Relaxed structures: R32 Ni3S2(10-11) on Pm-3m LaPd3(100)

1 cell of Ni3S2(10-11) on 1 of LaPd3(100), with [01-1-1] along [010]; the film is strained by +4.5% and +3.5% in the plane and −3.8% along its normal. The learned potential PET-MAD placed the film on the substrate, for up to three pairs of terminations. DFT then relaxed up to 6 Å on each side of the interface, with the rest of the substrate held and the rest of the film rigid, and the same atoms of each slab alone.

The interface (3 La, 9 Ni, 9 Pd and 6 S atoms), relaxed in r2SCAN+rVV10:
27
Lattice="4.1837 0 0 0 4.1837 0 0 0 35.84" pbc="T T F"
Pd 4.179 2.089 6.819
Pd 2.089 4.179 6.819
La 0 4.183 8.738
Pd 2.09 2.09 8.84
Pd 0.002 2.092 10.899
Pd 2.091 4.183 10.898
La 4.172 4.172 12.937
Pd 2.079 2.079 12.955
Pd 4.168 2.074 15.043
Pd 2.076 4.157 15.043
Pd 2.094 2.055 16.918
La 0.007 4.143 17.225
S 0.804 2.288 19.335
Ni 2.849 1.456 19.351
Ni 0.705 0.289 20.294
S 2.802 0.3 21.252
Ni 1.764 2.459 21.36
Ni 2.873 1.3 23.227
S 0.726 2.318 23.29
Ni 0.748 0.248 24.223
S 2.826 0.207 25.13
Ni 1.798 2.357 25.215
Ni 2.946 1.222 27.049
S 0.786 2.296 27.167
Ni 0.803 0.259 28.126
Ni 2.034 2.414 28.934
S 2.834 0.29 29.05

The strained slab of R32 Ni3S2(10-11) alone (9 Ni and 6 S atoms), relaxed in r2SCAN+rVV10:
15
Lattice="4.1837 0 0 0 4.1837 0 0 0 23.04" pbc="T T F"
S 0.786 2.296 6.659
Ni 2.903 1.47 6.792
Ni 0.742 0.257 7.597
S 2.788 0.237 8.556
Ni 1.712 2.417 8.671
Ni 2.85 1.257 10.522
S 0.699 2.274 10.599
Ni 0.728 0.204 11.522
S 2.806 0.164 12.429
Ni 1.778 2.313 12.514
Ni 2.925 1.178 14.348
S 0.766 2.253 14.466
Ni 0.783 0.215 15.425
Ni 2.014 2.37 16.233
S 2.814 0.246 16.349

The interface (3 La, 9 Ni, 9 Pd and 6 S atoms), relaxed in r2SCAN+rVV10:
27
Lattice="4.1837 0 0 0 4.1837 0 0 0 35.84" pbc="T T F"
La 0 0.001 6.886
Pd 2.091 2.087 7.269
Pd 0.001 2.091 9.091
Pd 2.091 4.181 9.09
Pd 2.089 2.091 11.205
La 4.179 4.182 11.221
Pd 4.182 2.084 13.287
Pd 2.087 4.174 13.281
Pd 2.089 2.057 15.346
La 4.179 4.154 15.374
Pd 4.1 2.124 17.344
Pd 1.958 0.224 17.633
Ni 2.534 2.395 19.298
S 0.523 3.332 19.319
Ni 0.43 1.232 20.139
S 2.536 1.263 21.163
Ni 1.507 3.398 21.285
Ni 2.628 2.247 23.148
S 0.472 3.266 23.215
Ni 0.497 1.196 24.145
S 2.575 1.156 25.052
Ni 1.547 3.306 25.137
Ni 2.695 2.171 26.971
S 0.535 3.245 27.089
Ni 0.552 1.207 28.048
Ni 1.783 3.363 28.856
S 2.583 1.239 28.972
